Relaxed structures from a DFT study of Sb on S's site in free-standing monolayer 2H-WS2

They can include metastable forms and reference structures, such as a clean host or a free molecule. Learned potentials proposed many of the starting structures, and made any amorphous part.

A slab (S71SbW36, charge +2, net moment 1 μB), relaxed in r2SCAN+rVV10:
108
Lattice="19.0199 0 0 -9.5099 16.4717 0 0 0 19" pbc="T T F"
S 0.001 1.833 7.629
S 3.173 1.839 7.626
S 6.339 1.829 7.63
S 9.511 1.833 7.631
S 12.681 1.829 7.63
S 15.848 1.838 7.627
S -1.59 4.567 7.628
S 1.591 4.568 7.628
S 4.758 4.58 7.635
S 7.928 4.574 7.63
S 11.092 4.574 7.629
S 14.262 4.579 7.634
S -3.173 7.319 7.631
S 0.001 7.318 7.637
S 3.174 7.32 7.632
S 6.338 7.32 7.63
S 9.51 7.324 7.631
S 12.682 7.319 7.629
S -4.756 10.068 7.631
S -1.582 10.063 7.63
S 1.584 10.063 7.63
S 4.757 10.068 7.634
S 7.928 10.064 7.631
S 11.092 10.064 7.63
S -6.339 12.809 7.632
S -3.174 12.81 7.628
S 0.001 12.814 7.632
S 3.175 12.81 7.63
S 6.339 12.809 7.634
S 9.51 12.811 7.636
S -7.938 15.554 7.63
S -4.759 15.561 7.634
S -1.583 15.555 7.629
S 1.584 15.555 7.63
S 4.76 15.56 7.636
S 7.938 15.553 7.631
W 0 0.031 9.188
W 3.154 0.005 9.192
W 6.347 -0.001 9.194
W 9.51 0.005 9.193
W 12.674 -0.001 9.195
W 15.867 0.004 9.193
W -1.572 2.729 9.186
W 1.573 2.729 9.185
W 7.92 2.743 9.195
W 11.101 2.743 9.195
W 4.759 2.751 9.196
W 14.262 2.751 9.196
W -3.17 5.489 9.197
W 0.001 5.48 9.191
W 3.171 5.49 9.198
W 6.35 5.49 9.195
W 9.51 5.496 9.194
W 12.67 5.49 9.194
W -4.756 8.24 9.194
W -1.592 8.234 9.195
W 1.593 8.234 9.196
W 4.756 8.24 9.197
W 7.919 8.233 9.195
W 11.101 8.233 9.194
W -3.164 10.979 9.193
W 0 10.985 9.194
W 3.165 10.978 9.195
W 6.347 10.977 9.197
W 9.51 10.982 9.196
W 12.674 10.977 9.195
W -7.922 13.721 9.198
W -4.755 13.729 9.194
W -1.593 13.724 9.193
W 1.593 13.724 9.194
W 4.756 13.729 9.197
W 7.923 13.72 9.199
S 3.171 1.826 10.754
S 6.342 1.826 10.759
S 9.51 1.832 10.757
S 12.679 1.827 10.76
S 15.85 1.826 10.755
S -1.578 4.569 10.752
S 1.579 4.569 10.753
S 4.762 4.58 10.759
S 7.93 4.574 10.759
S 11.091 4.574 10.759
S 14.259 4.581 10.758
S -3.173 7.322 10.76
S 0 7.316 10.753
S 3.173 7.322 10.761
S 6.34 7.32 10.76
S 9.511 7.323 10.757
S 12.681 7.32 10.758
S -4.755 10.068 10.757
S -1.582 10.065 10.758
S 1.582 10.065 10.759
S 4.755 10.068 10.759
S 7.928 10.062 10.761
S 11.093 10.063 10.759
S -6.335 12.807 10.76
S -3.172 12.81 10.758
S 0 12.814 10.755
S 3.172 12.81 10.76
S 6.336 12.808 10.762
S 9.511 12.807 10.763
S -7.924 15.561 10.756
S -4.76 15.562 10.753
S -1.583 15.554 10.757
S 1.583 15.554 10.757
S 4.761 15.562 10.755
S 7.926 15.56 10.758
Sb 0.002 1.83 11.374

A slab (S71SbW36, charge +1, net moment 2 μB), relaxed in r2SCAN+rVV10:
108
Lattice="19.0199 0 0 -9.5099 16.4717 0 0 0 19" pbc="T T F"
S 0.001 1.83 7.646
S 3.17 1.837 7.641
S 6.341 1.83 7.643
S 9.509 1.831 7.642
S 12.679 1.83 7.64
S 15.851 1.837 7.637
S -1.591 4.572 7.638
S 1.591 4.571 7.64
S 4.758 4.576 7.646
S 7.925 4.575 7.641
S 11.094 4.575 7.639
S 14.262 4.577 7.643
S -3.171 7.322 7.641
S 0 7.317 7.646
S 3.171 7.322 7.642
S 6.341 7.32 7.64
S 9.51 7.32 7.641
S 12.679 7.321 7.64
S -4.756 10.066 7.642
S -1.585 10.066 7.639
S 1.586 10.065 7.639
S 4.757 10.065 7.642
S 7.926 10.065 7.64
S 11.095 10.065 7.641
S -6.339 12.809 7.643
S -3.171 12.811 7.641
S 0 12.811 7.641
S 3.172 12.811 7.639
S 6.341 12.809 7.641
S 9.511 12.807 7.646
S -7.93 15.553 7.641
S -4.758 15.558 7.649
S -1.586 15.557 7.641
S 1.586 15.557 7.639
S 4.759 15.558 7.645
S 7.933 15.553 7.639
W 0.001 0.017 9.198
W 3.16 0.006 9.207
W 6.343 0.001 9.207
W 9.51 -0.001 9.204
W 12.678 0.001 9.204
W 15.861 0.006 9.203
W -1.57 2.737 9.197
W 1.571 2.737 9.199
W 4.759 2.747 9.209
W 7.925 2.746 9.206
W 11.095 2.746 9.204
W 14.262 2.746 9.205
W 0 5.479 9.204
W 3.173 5.493 9.208
W 6.344 5.492 9.206
W 9.51 5.489 9.204
W 12.676 5.493 9.204
W 15.846 5.493 9.205
W -4.756 8.235 9.205
W -1.587 8.238 9.205
W 1.588 8.238 9.205
W 4.757 8.235 9.205
W 7.925 8.235 9.205
W 11.095 8.235 9.204
W -6.341 10.98 9.206
W -3.169 10.981 9.204
W 0.001 10.979 9.203
W 3.17 10.982 9.203
W 6.342 10.98 9.205
W 9.51 10.975 9.206
W -7.924 13.722 9.209
W -4.754 13.722 9.208
W -1.586 13.727 9.204
W 1.588 13.727 9.203
W 4.756 13.723 9.204
W 7.925 13.722 9.207
S 3.168 1.829 10.768
S 6.344 1.829 10.772
S 9.511 1.83 10.768
S 12.677 1.829 10.769
S 15.852 1.828 10.764
S -1.582 4.575 10.764
S 1.582 4.575 10.767
S 4.76 4.579 10.77
S 7.927 4.576 10.77
S 11.094 4.575 10.768
S 14.26 4.578 10.768
S -3.17 7.324 10.769
S 0 7.317 10.764
S 3.171 7.325 10.77
S 6.342 7.321 10.769
S 9.51 7.32 10.767
S 12.679 7.321 10.769
S -4.754 10.065 10.768
S -1.583 10.067 10.768
S 1.585 10.067 10.768
S 4.755 10.066 10.768
S 7.925 10.064 10.769
S 11.095 10.063 10.77
S -6.337 12.808 10.772
S -3.168 12.81 10.77
S 0.001 12.811 10.765
S 3.17 12.812 10.768
S 6.338 12.809 10.77
S 9.51 12.804 10.77
S -7.924 15.559 10.767
S -4.758 15.558 10.767
S -1.583 15.555 10.769
S 1.586 15.555 10.768
S 4.76 15.559 10.763
S 7.925 15.559 10.765
Sb 0.002 1.83 11.363

A slab (S71SbW36, charge +1), relaxed in r2SCAN+rVV10:
108
Lattice="19.0199 0 0 -9.5099 16.4717 0 0 0 19" pbc="T T F"
S 12.668 1.827 7.65
S 15.828 1.838 7.638
S 7.93 15.543 7.65
S 3.187 1.834 7.661
S 6.35 1.827 7.655
S 9.511 1.829 7.653
S 0.012 1.852 7.682
S -1.577 4.555 7.693
S 1.588 4.571 7.688
S 4.765 4.586 7.66
S 7.933 4.58 7.654
S 11.096 4.582 7.658
S 14.268 4.586 7.671
S -3.167 7.314 7.685
S -0.001 7.312 7.688
S 3.171 7.322 7.672
S 6.343 7.328 7.662
S 9.517 7.331 7.667
S 12.686 7.325 7.674
S -4.757 10.067 7.683
S -1.588 10.055 7.682
S 1.579 10.059 7.672
S 4.757 10.067 7.667
S 7.931 10.07 7.669
S 11.097 10.073 7.677
S -6.345 12.817 7.682
S -3.177 12.806 7.675
S -0.005 12.803 7.668
S 3.166 12.802 7.659
S 6.338 12.806 7.663
S 9.516 12.817 7.682
S -1.587 15.547 7.658
S 1.577 15.548 7.651
S -7.94 15.569 7.678
S -4.759 15.554 7.673
S 4.751 15.551 7.658
W 3.181 0.032 9.233
W 6.349 -0.001 9.224
W 15.855 0.016 9.212
W 18.977 0.044 9.202
W 7.931 2.748 9.217
W 11.093 2.747 9.217
W 14.251 2.742 9.217
W 17.404 2.672 9.226
W 4.774 2.753 9.22
W 0.02 5.487 9.249
W 3.187 5.493 9.235
W 6.354 5.496 9.223
W 9.513 5.494 9.223
W 12.674 5.49 9.231
W 15.848 5.484 9.249
W -4.754 8.235 9.246
W -1.587 8.228 9.25
W 1.589 8.233 9.241
W 4.759 8.239 9.23
W 7.927 8.239 9.23
W 11.099 8.24 9.237
W -6.342 10.985 9.247
W -3.169 10.979 9.244
W -0.001 10.977 9.238
W 3.167 10.978 9.23
W 6.342 10.982 9.232
W 9.509 10.983 9.239
W -7.926 13.737 9.25
W -4.757 13.727 9.242
W -1.588 13.724 9.231
W 1.585 13.724 9.223
W 4.748 13.718 9.222
W 7.916 13.727 9.232
W -0.002 16.468 9.218
W 3.155 16.468 9.214
W 1.616 2.72 9.26
S 3.221 1.836 10.81
S 6.355 1.832 10.783
S 9.511 1.829 10.78
S 12.666 1.822 10.78
S 15.809 1.812 10.796
S -1.574 4.533 10.786
S 1.611 4.576 10.805
S 4.778 4.581 10.789
S 7.933 4.574 10.786
S 11.089 4.572 10.789
S 14.253 4.568 10.795
S -3.172 7.314 10.814
S 0.006 7.318 10.81
S 3.181 7.322 10.8
S 6.345 7.322 10.792
S 9.511 7.321 10.793
S 12.677 7.316 10.801
S -4.755 10.067 10.809
S -1.583 10.065 10.807
S 1.586 10.066 10.8
S 4.756 10.067 10.794
S 7.924 10.066 10.798
S 11.091 10.067 10.805
S -6.339 12.818 10.811
S -3.168 12.814 10.802
S 0.002 12.814 10.793
S 3.166 12.81 10.79
S 6.328 12.811 10.793
S 9.504 12.818 10.803
S -7.938 15.605 10.779
S -4.75 15.566 10.794
S -1.581 15.557 10.79
S 1.581 15.554 10.784
S 4.753 15.56 10.772
S 7.903 15.57 10.784
Sb 0.023 1.858 11.362

A slab (S71SbW36, net moment 1 μB), relaxed in r2SCAN+rVV10:
108
Lattice="19.0199 0 0 -9.5099 16.4717 0 0 0 19" pbc="T T F"
S 0.012 1.835 7.718
S 3.173 1.829 7.679
S 6.343 1.827 7.66
S 9.511 1.829 7.654
S 12.677 1.829 7.654
S 15.845 1.83 7.658
S -1.576 4.56 7.685
S 1.586 4.579 7.677
S 4.761 4.578 7.657
S 7.931 4.576 7.653
S 11.101 4.577 7.657
S 14.272 4.577 7.669
S -3.166 7.314 7.675
S -0.002 7.313 7.676
S 3.17 7.325 7.658
S 6.344 7.324 7.652
S 9.517 7.324 7.657
S 12.686 7.322 7.667
S -4.755 10.065 7.673
S -1.589 10.061 7.67
S 1.58 10.064 7.659
S 4.755 10.067 7.653
S 7.93 10.069 7.656
S 11.1 10.07 7.666
S -6.343 12.817 7.675
S -3.176 12.81 7.671
S -0.006 12.807 7.661
S 3.165 12.808 7.652
S 6.338 12.808 7.654
S 9.516 12.815 7.669
S -7.933 15.571 7.687
S -4.763 15.558 7.677
S -1.59 15.553 7.661
S 1.58 15.553 7.652
S 4.752 15.555 7.656
S 7.923 15.55 7.657
W 3.177 0.015 9.246
W 6.343 0 9.228
W 18.978 0.003 9.239
W 7.93 2.746 9.217
W 11.094 2.745 9.218
W 14.258 2.74 9.223
W 17.42 2.708 9.236
W 4.769 2.752 9.224
W -3.167 5.486 9.239
W 0.018 5.488 9.244
W 3.183 5.499 9.223
W 6.348 5.495 9.216
W 9.514 5.492 9.218
W 12.681 5.489 9.226
W -4.752 8.234 9.235
W -1.585 8.234 9.237
W 1.587 8.238 9.226
W 4.759 8.239 9.216
W 7.928 8.238 9.217
W 11.098 8.237 9.226
W -6.34 10.983 9.235
W -3.17 10.98 9.234
W -0.001 10.98 9.226
W 3.168 10.98 9.217
W 6.34 10.98 9.217
W 9.51 10.981 9.226
W -7.927 13.73 9.239
W -4.757 13.727 9.238
W -1.586 13.726 9.227
W 1.583 13.724 9.217
W 4.749 13.72 9.215
W 7.917 13.721 9.223
W -0.001 16.47 9.218
W 3.163 16.469 9.216
W 6.339 16.469 9.223
W 1.606 2.76 9.265
S 3.204 1.841 10.81
S 6.352 1.834 10.786
S 9.511 1.829 10.78
S 12.671 1.824 10.782
S 15.828 1.811 10.796
S -1.574 4.557 10.794
S 1.612 4.602 10.809
S 4.771 4.585 10.783
S 7.93 4.577 10.779
S 11.093 4.573 10.783
S 14.26 4.57 10.791
S -3.168 7.318 10.801
S 0.006 7.326 10.797
S 3.179 7.329 10.785
S 6.345 7.324 10.779
S 9.51 7.32 10.782
S 12.678 7.318 10.792
S -4.755 10.065 10.798
S -1.582 10.067 10.795
S 1.588 10.069 10.787
S 4.755 10.067 10.779
S 7.922 10.064 10.783
S 11.092 10.065 10.791
S -6.342 12.813 10.801
S -3.167 12.812 10.796
S 0.002 12.812 10.786
S 3.167 12.809 10.78
S 6.331 12.805 10.781
S 9.503 12.808 10.791
S 7.897 15.543 10.798
S -7.936 15.573 10.796
S -4.747 15.558 10.799
S -1.581 15.557 10.788
S 1.582 15.554 10.78
S 4.746 15.551 10.778
Sb 0.031 1.845 11.348

A slab (S71SbW36, charge +1, net moment 2 μB), relaxed in HSE06:
108
Lattice="18.9535 0 0 -9.4768 16.4142 0 0 0 19" pbc="T T F"
S 0 1.824 7.633
S 3.159 1.834 7.635
S 6.32 1.825 7.644
S 9.477 1.825 7.647
S 12.634 1.825 7.645
S 15.794 1.833 7.636
S -1.588 4.555 7.636
S 1.587 4.555 7.636
S 4.742 4.562 7.647
S 7.898 4.561 7.646
S 11.056 4.56 7.646
S 14.212 4.562 7.648
S -3.161 7.296 7.645
S 0 7.292 7.648
S 3.161 7.296 7.645
S 6.319 7.296 7.646
S 9.477 7.295 7.647
S 12.635 7.295 7.646
S -4.739 10.03 7.647
S -1.58 10.03 7.644
S 1.581 10.031 7.644
S 4.74 10.03 7.647
S 7.898 10.029 7.646
S 11.056 10.029 7.646
S -6.318 12.764 7.644
S -3.159 12.766 7.643
S 0.001 12.767 7.646
S 3.16 12.766 7.644
S 6.318 12.764 7.645
S 9.477 12.762 7.647
S -7.906 15.497 7.635
S -4.741 15.504 7.647
S -1.579 15.503 7.644
S 1.58 15.503 7.644
S 4.741 15.504 7.648
S 7.905 15.497 7.636
W 0 0.018 9.185
W 3.146 0.008 9.196
W 6.319 0.002 9.202
W 9.477 0 9.204
W 12.635 0.002 9.204
W 15.808 0.007 9.198
W -1.564 2.727 9.185
W 1.563 2.727 9.185
W 4.74 2.737 9.203
W 7.897 2.737 9.205
W 11.057 2.737 9.206
W 14.213 2.737 9.205
W -3.161 5.473 9.205
W 0 5.457 9.197
W 3.161 5.473 9.204
W 6.321 5.473 9.205
W 9.477 5.471 9.206
W 12.632 5.473 9.206
W -4.739 8.206 9.206
W -1.582 8.207 9.204
W 1.582 8.208 9.203
W 4.74 8.206 9.205
W 7.897 8.207 9.206
W 11.057 8.207 9.206
W -6.319 10.942 9.205
W -3.158 10.943 9.203
W 0 10.941 9.203
W 3.159 10.943 9.204
W 6.319 10.942 9.206
W 9.477 10.939 9.205
W -7.897 13.676 9.203
W -4.739 13.676 9.202
W -1.581 13.679 9.203
W 1.581 13.679 9.203
W 4.74 13.676 9.204
W 7.898 13.676 9.204
S 3.153 1.82 10.755
S 6.319 1.823 10.763
S 9.477 1.823 10.763
S 12.635 1.823 10.764
S 15.801 1.82 10.757
S -1.573 4.556 10.756
S 1.574 4.556 10.756
S 4.742 4.561 10.762
S 7.898 4.56 10.765
S 11.055 4.56 10.765
S 14.212 4.562 10.764
S -3.159 7.297 10.764
S 0 7.288 10.756
S 3.159 7.297 10.764
S 6.319 7.296 10.765
S 9.477 7.295 10.764
S 12.635 7.296 10.765
S -4.738 10.031 10.763
S -1.579 10.031 10.762
S 1.579 10.031 10.763
S 4.738 10.031 10.763
S 7.897 10.03 10.765
S 11.057 10.03 10.765
S -6.316 12.766 10.763
S -3.159 12.767 10.762
S 0 12.767 10.76
S 3.159 12.767 10.763
S 6.317 12.766 10.764
S 9.477 12.762 10.763
S -7.897 15.509 10.755
S -4.744 15.506 10.755
S -1.58 15.502 10.762
S 1.58 15.502 10.762
S 4.745 15.506 10.756
S 7.898 15.509 10.756
Sb 0.002 1.823 11.367

A slab (S71SbW36, charge +1), relaxed in HSE06:
108
Lattice="18.9535 0 0 -9.4768 16.4142 0 0 0 19" pbc="T T F"
S 15.773 1.837 7.631
S 4.725 15.495 7.648
S 7.899 15.477 7.63
S 0.022 1.837 7.66
S 3.171 1.83 7.67
S 6.326 1.823 7.663
S 9.478 1.824 7.661
S 12.624 1.825 7.654
S -1.571 4.533 7.687
S 1.59 4.565 7.67
S 4.755 4.569 7.657
S 7.91 4.564 7.66
S 11.065 4.567 7.668
S 14.225 4.568 7.684
S -3.155 7.281 7.696
S -0.004 7.287 7.686
S 3.162 7.302 7.663
S 6.328 7.303 7.66
S 9.49 7.303 7.672
S 12.645 7.298 7.686
S -4.742 10.029 7.696
S -1.589 10.02 7.687
S 1.57 10.027 7.668
S 4.739 10.032 7.66
S 7.908 10.034 7.667
S 11.063 10.037 7.686
S -6.329 12.777 7.696
S -3.173 12.764 7.687
S -0.013 12.759 7.671
S 3.147 12.758 7.653
S 6.313 12.756 7.654
S 9.489 12.771 7.683
S -7.916 15.523 7.687
S -4.748 15.503 7.686
S -1.588 15.496 7.668
S 1.566 15.497 7.653
W 3.165 0.038 9.237
W 6.32 0.003 9.23
W 15.802 0.005 9.193
W 18.872 0.038 9.191
W 17.366 2.646 9.191
W 4.756 2.75 9.22
W 7.904 2.74 9.219
W 11.056 2.737 9.221
W 14.207 2.725 9.219
W 0.036 5.458 9.237
W 3.18 5.479 9.22
W 6.333 5.48 9.218
W 9.484 5.474 9.226
W 12.637 5.47 9.238
W -1.579 8.198 9.25
W 1.583 8.207 9.23
W 4.745 8.211 9.219
W 7.903 8.211 9.225
W 11.062 8.211 9.242
W -3.161 10.941 9.249
W -0.003 10.938 9.234
W 3.155 10.941 9.219
W 6.319 10.942 9.22
W 9.476 10.945 9.238
W -4.747 13.683 9.25
W -1.585 13.678 9.234
W 1.575 13.676 9.218
W 4.729 13.668 9.208
W 7.884 13.676 9.219
W -0.004 16.412 9.22
W 3.145 16.411 9.209
W 1.596 2.744 9.252
W -3.149 5.455 9.255
W -4.734 8.201 9.254
W -6.321 10.95 9.253
W -7.907 13.696 9.254
S 3.197 1.846 10.8
S 6.329 1.832 10.782
S 9.478 1.823 10.778
S 12.626 1.811 10.776
S 15.775 1.79 10.773
S -1.537 4.492 10.774
S 14.213 4.544 10.795
S 1.617 4.58 10.799
S 4.761 4.573 10.778
S 7.904 4.562 10.78
S 11.054 4.555 10.789
S -3.152 7.282 10.813
S 0.012 7.287 10.795
S 3.172 7.301 10.782
S 6.324 7.3 10.78
S 9.477 7.296 10.789
S 12.635 7.289 10.804
S -4.739 10.031 10.81
S -1.576 10.029 10.802
S 1.583 10.031 10.787
S 4.738 10.032 10.778
S 7.892 10.032 10.788
S 11.05 10.033 10.803
S -6.326 12.78 10.813
S -3.159 12.771 10.802
S 0.002 12.768 10.786
S 3.155 12.766 10.775
S 6.302 12.764 10.776
S 9.461 12.772 10.795
S -4.739 15.517 10.795
S -1.578 15.505 10.788
S 1.577 15.499 10.775
S 4.737 15.501 10.755
S 7.858 15.502 10.772
S -7.934 15.573 10.774
Sb 0.049 1.852 11.37

A slab (S71SbW36, charge +1), relaxed in HSE06:
108
Lattice="18.9535 0 0 -9.4768 16.4142 0 0 0 19" pbc="T T F"
S 0.001 1.823 7.641
S 3.158 1.833 7.643
S 6.319 1.825 7.647
S 9.477 1.825 7.647
S 12.635 1.825 7.646
S 15.796 1.833 7.642
S -1.587 4.554 7.641
S 1.588 4.554 7.642
S 4.741 4.561 7.65
S 7.898 4.56 7.646
S 11.056 4.56 7.645
S 14.213 4.561 7.649
S -3.16 7.295 7.645
S 0 7.291 7.648
S 3.161 7.295 7.645
S 6.319 7.295 7.645
S 9.477 7.294 7.645
S 12.635 7.295 7.644
S -4.739 10.03 7.645
S -1.58 10.03 7.642
S 1.58 10.03 7.642
S 4.739 10.03 7.645
S 7.898 10.029 7.643
S 11.056 10.029 7.644
S -6.317 12.764 7.644
S -3.16 12.767 7.643
S 0 12.767 7.644
S 3.16 12.767 7.643
S 6.318 12.764 7.643
S 9.477 12.762 7.647
S -7.903 15.497 7.637
S -4.741 15.504 7.65
S -1.58 15.504 7.644
S 1.58 15.504 7.643
S 4.741 15.504 7.649
S 7.904 15.497 7.636
W 0 0.011 9.186
W 3.149 0.009 9.201
W 6.32 0.002 9.205
W 9.477 0 9.204
W 12.634 0.002 9.204
W 15.805 0.009 9.2
W -1.559 2.728 9.194
W 1.559 2.728 9.195
W 4.741 2.738 9.208
W 7.897 2.737 9.206
W 11.057 2.737 9.205
W 14.213 2.737 9.206
W -3.161 5.473 9.206
W 0 5.457 9.201
W 3.161 5.473 9.207
W 6.321 5.474 9.206
W 9.477 5.471 9.205
W 12.632 5.474 9.205
W -4.739 8.206 9.204
W -1.582 8.208 9.203
W 1.582 8.208 9.203
W 4.74 8.206 9.205
W 7.897 8.207 9.204
W 11.057 8.207 9.204
W -6.319 10.942 9.204
W -3.158 10.943 9.202
W 0 10.941 9.201
W 3.159 10.943 9.202
W 6.319 10.942 9.203
W 9.477 10.938 9.203
W -7.896 13.675 9.204
W -4.739 13.675 9.204
W -1.581 13.679 9.202
W 1.581 13.68 9.202
W 4.74 13.675 9.203
W 7.897 13.675 9.204
S 3.155 1.821 10.761
S 6.32 1.823 10.766
S 9.477 1.823 10.763
S 12.633 1.822 10.765
S 15.799 1.821 10.76
S -1.574 4.559 10.761
S 1.574 4.56 10.762
S 4.743 4.563 10.766
S 7.899 4.56 10.765
S 11.055 4.56 10.765
S 14.211 4.562 10.765
S -3.159 7.298 10.764
S 0 7.29 10.757
S 3.159 7.299 10.764
S 6.319 7.297 10.764
S 9.477 7.295 10.762
S 12.635 7.296 10.764
S -4.738 10.031 10.762
S -1.578 10.032 10.762
S 1.579 10.032 10.761
S 4.738 10.031 10.762
S 7.897 10.029 10.763
S 11.056 10.029 10.763
S -6.316 12.764 10.764
S -3.158 12.767 10.762
S 0 12.766 10.759
S 3.159 12.767 10.761
S 6.316 12.764 10.763
S 9.477 12.761 10.762
S -7.898 15.507 10.757
S -4.743 15.505 10.758
S -1.579 15.501 10.763
S 1.58 15.501 10.762
S 4.744 15.505 10.756
S 7.898 15.507 10.756
Sb 0 1.828 11.364

A slab (S71SbW36, net moment 1 μB), relaxed in HSE06:
108
Lattice="18.9535 0 0 -9.4768 16.4142 0 0 0 19" pbc="T T F"
S 0.011 1.83 7.717
S 3.162 1.823 7.682
S 6.322 1.821 7.664
S 9.478 1.823 7.66
S 12.632 1.823 7.66
S 15.788 1.825 7.661
S -1.571 4.543 7.689
S 1.581 4.564 7.681
S 4.745 4.563 7.662
S 7.904 4.561 7.659
S 11.062 4.562 7.663
S 14.222 4.561 7.675
S -3.155 7.288 7.679
S -0.002 7.286 7.681
S 3.159 7.3 7.664
S 6.322 7.299 7.659
S 9.484 7.299 7.663
S 12.642 7.296 7.672
S -4.739 10.03 7.677
S -1.584 10.025 7.675
S 1.574 10.028 7.665
S 4.738 10.032 7.659
S 7.902 10.034 7.662
S 11.061 10.035 7.671
S -6.322 12.773 7.679
S -3.166 12.766 7.675
S -0.007 12.763 7.665
S 3.153 12.763 7.658
S 6.315 12.763 7.659
S 9.482 12.771 7.673
S -7.908 15.518 7.689
S -4.748 15.505 7.681
S -1.584 15.499 7.665
S 1.574 15.499 7.658
S 4.734 15.5 7.66
S 7.894 15.495 7.66
W 3.163 0.017 9.244
W 6.32 0.001 9.227
W 18.91 0.003 9.234
W 4.752 2.742 9.223
W 7.902 2.737 9.218
W 11.056 2.735 9.219
W 14.208 2.73 9.224
W 17.357 2.697 9.233
W -3.156 5.466 9.239
W 0.018 5.467 9.244
W 3.172 5.48 9.223
W 6.326 5.476 9.217
W 9.481 5.473 9.219
W 12.637 5.471 9.227
W -4.736 8.205 9.235
W -1.579 8.204 9.237
W 1.581 8.209 9.227
W 4.742 8.211 9.218
W 7.901 8.21 9.219
W 11.059 8.209 9.227
W -6.318 10.946 9.234
W -3.16 10.942 9.233
W -0.001 10.941 9.226
W 3.157 10.942 9.218
W 6.317 10.942 9.218
W 9.477 10.944 9.226
W -7.9 13.684 9.238
W -4.741 13.68 9.236
W -1.582 13.678 9.226
W 1.576 13.676 9.218
W 4.732 13.673 9.216
W 7.889 13.674 9.223
W -0.002 16.413 9.219
W 3.151 16.412 9.217
W 6.316 16.412 9.222
W 1.602 2.751 9.262
S 3.194 1.835 10.804
S 6.329 1.828 10.781
S 9.478 1.823 10.777
S 12.627 1.817 10.778
S 15.773 1.804 10.791
S -1.569 4.538 10.791
S 1.607 4.586 10.805
S 4.754 4.568 10.779
S 7.903 4.562 10.776
S 11.055 4.558 10.78
S 14.211 4.554 10.788
S -3.157 7.291 10.796
S 0.006 7.299 10.792
S 3.168 7.303 10.781
S 6.323 7.299 10.775
S 9.477 7.295 10.779
S 12.634 7.293 10.787
S -4.739 10.031 10.792
S -1.578 10.032 10.79
S 1.582 10.033 10.783
S 4.738 10.032 10.776
S 7.895 10.03 10.779
S 11.054 10.031 10.787
S -6.32 12.77 10.795
S -3.157 12.767 10.79
S 0.001 12.767 10.782
S 3.155 12.765 10.776
S 6.308 12.762 10.777
S 9.469 12.765 10.786
S -7.911 15.521 10.791
S -4.733 15.506 10.792
S -1.577 15.503 10.783
S 1.576 15.499 10.776
S 4.729 15.496 10.774
S 7.869 15.49 10.791
Sb 0.034 1.84 11.342

A slab (S71SbW36, charge +2, net moment 1 μB), relaxed in HSE06:
108
Lattice="18.9535 0 0 -9.4768 16.4142 0 0 0 19" pbc="T T F"
S 0 1.828 7.619
S 3.163 1.836 7.627
S 6.318 1.823 7.634
S 9.477 1.828 7.637
S 12.637 1.824 7.634
S 15.792 1.835 7.627
S -1.586 4.552 7.629
S 1.586 4.551 7.63
S 4.741 4.565 7.64
S 7.901 4.56 7.636
S 11.054 4.559 7.636
S 14.212 4.565 7.64
S -3.163 7.293 7.637
S 0 7.293 7.641
S 3.164 7.293 7.638
S 6.317 7.293 7.637
S 9.477 7.299 7.638
S 12.638 7.294 7.636
S -4.74 10.032 7.639
S -1.577 10.028 7.635
S 1.578 10.027 7.635
S 4.74 10.032 7.639
S 7.901 10.029 7.638
S 11.054 10.028 7.638
S -6.316 12.764 7.637
S -3.162 12.763 7.634
S 0 12.768 7.636
S 3.164 12.764 7.634
S 6.318 12.764 7.638
S 9.477 12.766 7.641
S -7.91 15.496 7.628
S -4.742 15.506 7.638
S -1.577 15.501 7.633
S 1.578 15.5 7.634
S 4.742 15.506 7.638
S 7.911 15.497 7.629
W 0.002 0.032 9.175
W 3.142 0.008 9.188
W 6.323 0 9.194
W 9.478 0.003 9.194
W 12.632 0.001 9.194
W 15.812 0.008 9.189
W -1.564 2.72 9.179
W 1.564 2.718 9.178
W 4.743 2.74 9.196
W 7.893 2.735 9.196
W 11.061 2.734 9.196
W 14.212 2.74 9.197
W -3.158 5.47 9.2
W 0 5.458 9.19
W 3.159 5.469 9.2
W 6.326 5.472 9.198
W 9.478 5.475 9.197
W 12.628 5.472 9.198
W -4.739 8.209 9.198
W -1.585 8.205 9.197
W 1.586 8.205 9.197
W 4.741 8.209 9.199
W 7.893 8.205 9.198
W 11.061 8.205 9.198
W -3.154 10.94 9.196
W 0.001 10.943 9.195
W 3.155 10.941 9.196
W 6.323 10.94 9.199
W 9.478 10.943 9.199
W 12.631 10.941 9.199
W -7.896 13.675 9.199
W -4.738 13.68 9.195
W -1.585 13.677 9.194
W 1.586 13.676 9.194
W 4.74 13.68 9.196
W 7.897 13.676 9.2
S 3.156 1.819 10.749
S 15.798 1.82 10.749
S 1.57 4.549 10.749
S -1.57 4.551 10.749
S 0 7.289 10.75
S -7.898 15.512 10.749
S -4.745 15.509 10.748
S 4.745 15.51 10.748
S 7.9 15.513 10.749
S 6.319 1.819 10.757
S 9.477 1.826 10.754
S 12.636 1.821 10.757
S 4.744 4.563 10.757
S 7.902 4.558 10.758
S 11.053 4.557 10.758
S 14.209 4.564 10.757
S -3.161 7.295 10.759
S 3.162 7.296 10.759
S 6.317 7.293 10.76
S 9.477 7.298 10.757
S 12.638 7.294 10.759
S -4.738 10.033 10.757
S -1.576 10.029 10.756
S 1.577 10.029 10.756
S 4.738 10.034 10.757
S 7.901 10.028 10.76
S 11.055 10.028 10.759
S -6.312 12.765 10.758
S -3.16 12.765 10.755
S 0 12.77 10.752
S 3.162 12.766 10.756
S 6.314 12.764 10.758
S 9.477 12.765 10.76
S -1.577 15.5 10.754
S 1.578 15.5 10.754
Sb 0.001 1.82 11.381
